Relaxed structures from a DFT study of Pd at the coincidence interface of Cu(111) with β-Si3N4(0001)

They can include metastable forms and reference structures, such as a clean host or a free molecule. Learned potentials proposed many of the starting structures, and made any amorphous part.

A slab (Cu59N32PdSi24), relaxed in r2SCAN with the first 23 atoms held:
116
Lattice="7.5849 0 0 -3.7924 6.5687 0 0 0 37.65" pbc="T T F"
N 2.398 0.211 15.464
N 6.218 1.977 15.464
Si 0.215 2.674 15.516
N 0.006 4.386 15.549
N 2.779 4.402 15.464
Si -1.581 5.061 15.516
Si 1.384 5.423 15.516
Si 2.376 1.151 16.909
Si 5.415 1.488 16.909
N 1.024 2.183 16.947
N 3.798 2.197 16.91
Si 3.604 3.951 16.909
N -2.411 4.607 16.947
N 1.406 6.37 16.947
Cu 0.073 2.856 18.585
Cu -1.353 5.094 18.585
Cu 1.298 5.21 18.585
Cu 3.698 0.677 18.944
Cu 5.165 2.87 18.944
Cu 2.532 3.043 18.944
Cu 1.276 0.68 18.962
Cu 6.373 0.77 18.962
Cu 3.747 5.14 18.962
N 0.006 4.386 6.497
N 2.367 0.26 6.712
N 6.191 1.925 6.712
N 2.837 4.405 6.712
Si -0.025 2.71 6.967
Si 1.473 5.197 6.967
Si -1.43 5.251 6.967
Si 2.404 1.184 8.116
Si 5.373 1.495 8.116
Si 3.619 3.911 8.116
N 3.798 2.197 8.157
N 1.031 2.269 8.218
N -2.34 4.557 8.218
N 1.327 6.332 8.218
N 2.35 0.248 9.64
N 6.21 1.916 9.64
N 0.006 4.386 9.644
N 2.835 4.425 9.64
Si 0.184 2.659 9.695
Si -1.579 5.095 9.695
Si 1.413 5.404 9.695
Si 2.412 1.171 11.1
Si 5.38 1.509 11.1
N 1.013 2.193 11.131
N 3.798 2.197 11.111
Si 3.603 3.911 11.1
N -2.397 4.611 11.131
N 1.402 6.355 11.131
N 2.387 0.226 12.563
N 6.211 1.96 12.563
Si 0.203 2.672 12.588
N 0.006 4.386 12.589
N 2.797 4.404 12.563
Si -1.577 5.072 12.588
Si 1.392 5.414 12.588
Si 2.409 1.169 14.017
Si 5.383 1.508 14.017
N 1.01 2.185 14.038
N 3.798 2.197 14.043
Si 3.603 3.913 14.017
N -2.403 4.617 14.037
N 1.41 6.357 14.038
Cu 0.006 4.388 20.655
Cu -1.214 2.216 20.94
Cu 1.268 2.211 20.927
Cu -2.51 4.384 20.926
Cu 2.496 4.416 20.941
Cu -1.266 6.528 20.94
Cu 1.259 6.568 20.927
Cu 0.006 0.009 20.98
Cu 3.799 2.197 20.957
Cu 0.006 1.477 23.005
Cu 2.527 1.461 22.987
Cu 5.071 1.472 22.988
Cu -1.247 3.671 22.959
Cu 1.25 3.67 22.959
Cu 3.787 3.669 22.987
Cu -2.524 5.845 23.008
Cu 0.002 5.832 22.959
Cu 2.525 5.851 23.004
Cu 3.797 0.739 25.038
Cu 0.003 2.937 25.05
Cu 2.522 2.932 25.04
Cu 5.058 2.939 25.037
Cu -1.261 5.118 25.047
Cu 1.259 5.122 25.049
Cu 1.26 0.749 25.061
Cu 6.321 0.741 25.06
Cu 3.79 5.124 25.061
Cu -0.004 0.016 27.124
Cu 2.523 0.017 27.096
Cu 5.055 0.014 27.111
Cu -1.266 2.207 27.101
Cu 1.262 2.209 27.121
Cu 3.792 2.203 27.1
Cu -2.533 4.397 27.106
Cu -0.011 4.398 27.114
Cu 2.524 4.393 27.111
Cu 2.537 1.444 29.156
Cu -0.018 1.471 29.179
Cu 5.079 1.463 29.15
Cu -1.286 3.676 29.177
Cu 3.822 3.671 29.157
Cu -2.506 5.843 29.179
Cu -0.022 5.866 29.177
Cu 2.525 5.869 29.18
Pd 1.24 3.679 29.323
Cu 1.284 0.74 31.14
Cu 3.841 0.749 31.15
Cu 3.815 5.11 31.142
Cu 6.352 0.724 31.16
Cu 2.668 2.855 31.221
Cu 5.077 2.89 31.15

A slab (Cu59N32PdSi24), relaxed in r2SCAN with the first 23 atoms held:
116
Lattice="7.5849 0 0 -3.7924 6.5687 0 0 0 37.65" pbc="T T F"
N 2.398 0.211 15.464
N 6.218 1.977 15.464
Si 0.215 2.674 15.516
N 0.006 4.386 15.549
N 2.779 4.402 15.464
Si -1.581 5.061 15.516
Si 1.384 5.423 15.516
Si 2.376 1.151 16.909
Si 5.415 1.488 16.909
N 1.024 2.183 16.947
N 3.798 2.197 16.91
Si 3.604 3.951 16.909
N -2.411 4.607 16.947
N 1.406 6.37 16.947
Cu 0.073 2.856 18.585
Cu -1.353 5.094 18.585
Cu 1.298 5.21 18.585
Cu 3.698 0.677 18.944
Cu 5.165 2.87 18.944
Cu 2.532 3.043 18.944
Cu 1.276 0.68 18.962
Cu 6.373 0.77 18.962
Cu 3.747 5.14 18.962
N 0.006 4.386 6.497
N 2.367 0.26 6.712
N 6.191 1.925 6.712
N 2.837 4.405 6.712
Si -0.025 2.71 6.967
Si 1.473 5.198 6.967
Si -1.43 5.251 6.967
Si 2.403 1.184 8.116
Si 5.373 1.495 8.116
Si 3.619 3.911 8.116
N 3.798 2.197 8.157
N 1.031 2.269 8.218
N -2.34 4.557 8.218
N 1.327 6.332 8.218
N 2.35 0.248 9.64
N 6.21 1.916 9.64
N 0.006 4.386 9.645
N 2.835 4.425 9.64
Si 0.184 2.659 9.695
Si -1.579 5.095 9.695
Si 1.412 5.404 9.695
Si 2.412 1.171 11.1
Si 5.38 1.509 11.101
N 1.013 2.193 11.131
N 3.798 2.197 11.111
Si 3.603 3.911 11.101
N -2.397 4.611 11.131
N 1.402 6.355 11.132
N 2.387 0.226 12.563
N 6.211 1.96 12.563
Si 0.203 2.672 12.588
N 0.006 4.386 12.589
N 2.797 4.404 12.563
Si -1.577 5.072 12.588
Si 1.392 5.414 12.588
Si 2.409 1.169 14.017
Si 5.383 1.508 14.017
N 1.01 2.185 14.037
N 3.798 2.197 14.043
Si 3.603 3.913 14.017
N -2.403 4.617 14.037
N 1.41 6.357 14.038
Cu 0.003 4.385 20.654
Cu -1.217 2.213 20.941
Cu 1.264 2.209 20.925
Cu -2.513 4.381 20.927
Cu 2.493 4.414 20.941
Cu -1.268 6.526 20.938
Cu 1.257 6.565 20.929
Cu 0.003 0.007 20.982
Cu 3.795 2.195 20.957
Cu 0 1.474 23.006
Cu 2.52 1.456 22.986
Cu 5.065 1.469 22.988
Cu -1.252 3.667 22.961
Cu 1.243 3.666 22.956
Cu 3.782 3.666 22.987
Cu -2.527 5.84 23.005
Cu -0.004 5.829 22.959
Cu 2.519 5.848 23.006
Cu 3.789 0.733 25.036
Cu 2.513 2.926 25.035
Cu 5.051 2.934 25.037
Cu 1.251 5.116 25.05
Cu 1.249 0.735 25.059
Cu 6.314 0.736 25.063
Cu -0.005 2.934 25.051
Cu -1.266 5.112 25.051
Cu 3.788 5.119 25.061
Cu 2.511 0.009 27.097
Cu 5.034 0.012 27.108
Cu 7.568 0.006 27.135
Cu 1.248 2.196 27.107
Cu 3.783 2.2 27.092
Cu 6.311 2.203 27.103
Cu -2.534 4.392 27.113
Cu -0.011 4.388 27.127
Cu 2.515 4.377 27.099
Cu 2.514 1.468 29.136
Cu 5.062 1.498 29.149
Cu 3.814 3.659 29.149
Cu -0.003 1.512 29.189
Cu 1.211 3.622 29.195
Cu -1.258 3.669 29.194
Cu -2.501 5.842 29.184
Cu -0.067 5.832 29.191
Pd 2.458 5.813 29.301
Cu 1.308 0.771 31.137
Cu 3.832 0.8 31.129
Cu 2.601 2.936 31.128
Cu 6.385 0.848 31.227
Cu 5.054 2.928 31.165
Cu 3.928 5.124 31.222

A slab (Cu60N32PdSi24), relaxed in r2SCAN with the first 23 atoms held:
117
Lattice="7.5849 0 0 -3.7924 6.5687 0 0 0 37.65" pbc="T T F"
N 2.398 0.211 15.464
N 6.218 1.977 15.464
Si 0.215 2.674 15.516
N 0.006 4.386 15.549
N 2.779 4.402 15.464
Si -1.581 5.061 15.516
Si 1.384 5.423 15.516
Si 2.376 1.151 16.909
Si 5.415 1.488 16.909
N 1.024 2.183 16.947
N 3.798 2.197 16.91
Si 3.604 3.951 16.909
N -2.411 4.607 16.947
N 1.406 6.37 16.947
Cu 0.073 2.856 18.585
Cu -1.353 5.094 18.585
Cu 1.298 5.21 18.585
Cu 3.698 0.677 18.944
Cu 5.165 2.87 18.944
Cu 2.532 3.043 18.944
Cu 1.276 0.68 18.962
Cu 6.373 0.77 18.962
Cu 3.747 5.14 18.962
Pd 4.51 0.79 5.75
N -0.022 4.382 6.499
N 2.495 0.282 6.668
N 6.188 1.883 6.702
N 2.761 4.49 6.717
Si 1.447 5.467 6.777
Si -1.43 5.245 6.939
Si -0.036 2.738 6.957
Si 2.418 1.218 8.127
Si 3.556 3.984 8.089
Si 5.35 1.495 8.172
N 0.996 2.232 8.203
N 3.788 2.259 8.151
N -2.381 4.632 8.193
N 1.333 6.357 8.291
N 2.354 0.263 9.626
N -0.011 4.389 9.642
N 2.815 4.422 9.649
N 6.198 1.956 9.655
Si 0.18 2.672 9.698
Si -1.588 5.107 9.683
Si 1.402 5.405 9.697
Si 2.411 1.177 11.1
Si 5.375 1.508 11.112
N 1.009 2.193 11.128
N 3.796 2.2 11.111
Si 3.598 3.915 11.096
N -2.407 4.628 11.122
N 1.398 6.357 11.144
N 2.384 0.229 12.559
N 6.209 1.964 12.568
Si 0.201 2.675 12.589
N 0.003 4.388 12.588
N 2.795 4.402 12.565
Si -1.58 5.075 12.583
Si 1.391 5.415 12.592
Si 2.409 1.169 14.016
Si 5.382 1.507 14.02
N 1.01 2.185 14.037
N 3.798 2.196 14.044
Si 3.603 3.913 14.016
N -2.403 4.619 14.035
N 1.409 6.357 14.041
Cu 0.005 4.387 20.654
Cu -1.215 2.215 20.94
Cu 1.266 2.21 20.926
Cu -2.511 4.383 20.927
Cu 2.494 4.416 20.939
Cu -1.267 6.528 20.94
Cu 1.258 6.567 20.927
Cu 0.004 0.008 20.982
Cu 3.797 2.197 20.958
Cu 0.002 1.477 23.006
Cu 2.522 1.46 22.987
Cu 5.067 1.471 22.989
Cu -1.251 3.67 22.96
Cu 1.245 3.67 22.956
Cu 3.783 3.669 22.988
Cu -2.527 5.843 23.007
Cu -0.002 5.832 22.959
Cu 2.52 5.85 23.005
Cu 3.791 0.737 25.037
Cu -0.003 2.937 25.05
Cu 2.516 2.931 25.035
Cu 5.053 2.938 25.036
Cu 1.253 5.121 25.049
Cu 1.254 0.742 25.061
Cu 6.319 0.737 25.062
Cu -1.266 5.117 25.051
Cu 3.79 5.125 25.061
Cu 2.519 0.012 27.103
Cu 5.047 0.011 27.11
Cu 7.574 0.014 27.141
Cu -1.272 2.205 27.1
Cu 1.252 2.206 27.111
Cu 3.782 2.203 27.096
Cu -2.535 4.395 27.112
Cu -0.01 4.392 27.124
Cu 2.517 4.394 27.1
Cu 2.497 1.465 29.137
Cu 5.06 1.467 29.137
Cu 3.777 3.685 29.137
Cu -0.016 1.512 29.185
Cu -1.263 3.674 29.186
Cu 1.234 3.676 29.188
Cu -2.512 5.839 29.184
Cu -0.015 5.836 29.186
Cu 2.482 5.835 29.187
Cu 1.247 0.746 31.134
Cu 6.308 0.743 31.135
Cu 3.779 0.787 31.123
Cu 2.553 2.913 31.123
Cu 5.005 2.912 31.123
Cu 3.781 5.127 31.135

A slab (Cu60N32PdSi24), relaxed in r2SCAN with the first 23 atoms held:
117
Lattice="7.5849 0 0 -3.7924 6.5687 0 0 0 37.65" pbc="T T F"
N 2.398 0.211 15.464
N 6.218 1.977 15.464
Si 0.215 2.674 15.516
N 0.006 4.386 15.549
N 2.779 4.402 15.464
Si -1.581 5.061 15.516
Si 1.384 5.423 15.516
Si 2.376 1.151 16.909
Si 5.415 1.488 16.909
N 1.024 2.183 16.947
N 3.798 2.197 16.91
Si 3.604 3.951 16.909
N -2.411 4.607 16.947
N 1.406 6.37 16.947
Cu 0.073 2.856 18.585
Cu -1.353 5.094 18.585
Cu 1.298 5.21 18.585
Cu 3.698 0.677 18.944
Cu 5.165 2.87 18.944
Cu 2.532 3.043 18.944
Cu 1.276 0.68 18.962
Cu 6.373 0.77 18.962
Cu 3.747 5.14 18.962
Pd 3.722 6.287 6.276
N -0.056 4.473 6.48
N 2.145 0.308 6.712
N 6.33 1.814 6.739
N 2.789 4.367 6.759
Si -1.664 5.236 6.812
Si 1.468 5.359 6.827
Si -0.004 2.822 6.994
Si 2.37 1.207 8.125
Si 5.394 1.476 8.132
N 3.809 2.169 8.117
N 1.065 2.371 8.238
Si 3.617 3.879 8.16
N -2.332 4.497 8.228
N 1.283 6.34 8.229
N 2.32 0.254 9.625
N 6.225 1.914 9.643
N 2.827 4.42 9.649
Si 0.189 2.685 9.713
N -0.004 4.397 9.673
Si -1.583 5.093 9.677
Si 1.399 5.402 9.68
Si 2.409 1.17 11.097
Si 5.384 1.504 11.101
N 1.016 2.198 11.141
N 3.8 2.195 11.095
Si 3.604 3.914 11.107
N -2.4 4.617 11.128
N 1.405 6.353 11.127
N 2.389 0.226 12.559
N 6.21 1.96 12.563
Si 0.203 2.674 12.594
N 0.005 4.387 12.595
N 2.796 4.402 12.567
Si -1.578 5.073 12.584
Si 1.391 5.414 12.585
Si 2.41 1.168 14.016
Si 5.383 1.507 14.017
N 1.011 2.183 14.04
N 3.799 2.197 14.041
Si 3.604 3.914 14.018
N -2.403 4.619 14.037
N 1.41 6.357 14.037
Cu 0.005 4.387 20.654
Cu -1.215 2.215 20.94
Cu 1.266 2.21 20.926
Cu -2.511 4.383 20.927
Cu 2.495 4.416 20.939
Cu -1.267 6.528 20.939
Cu 1.258 6.567 20.927
Cu 0.004 0.008 20.981
Cu 3.797 2.197 20.958
Cu 0.002 1.477 23.006
Cu 2.522 1.46 22.987
Cu 5.067 1.471 22.989
Cu -1.251 3.67 22.96
Cu 1.245 3.67 22.956
Cu 3.783 3.669 22.988
Cu -2.527 5.843 23.007
Cu -0.002 5.832 22.959
Cu 2.52 5.85 23.005
Cu 3.792 0.737 25.037
Cu -0.002 2.937 25.049
Cu 2.516 2.931 25.035
Cu 5.053 2.938 25.036
Cu 1.253 5.121 25.049
Cu 1.254 0.742 25.061
Cu 6.319 0.737 25.062
Cu -1.265 5.116 25.051
Cu 3.79 5.125 25.061
Cu 2.519 0.012 27.103
Cu 5.047 0.011 27.11
Cu 7.575 0.013 27.141
Cu -1.272 2.205 27.1
Cu 1.253 2.206 27.111
Cu 3.782 2.203 27.096
Cu -2.535 4.395 27.112
Cu -0.01 4.392 27.124
Cu 2.517 4.394 27.1
Cu 2.497 1.465 29.137
Cu 5.06 1.467 29.137
Cu 3.777 3.685 29.137
Cu -0.016 1.512 29.185
Cu -1.263 3.674 29.186
Cu 1.235 3.676 29.188
Cu -2.511 5.839 29.184
Cu -0.015 5.836 29.186
Cu 2.483 5.835 29.186
Cu 1.248 0.745 31.134
Cu 6.308 0.743 31.135
Cu 3.779 0.787 31.123
Cu 2.554 2.912 31.123
Cu 5.005 2.912 31.122
Cu 3.782 5.127 31.135
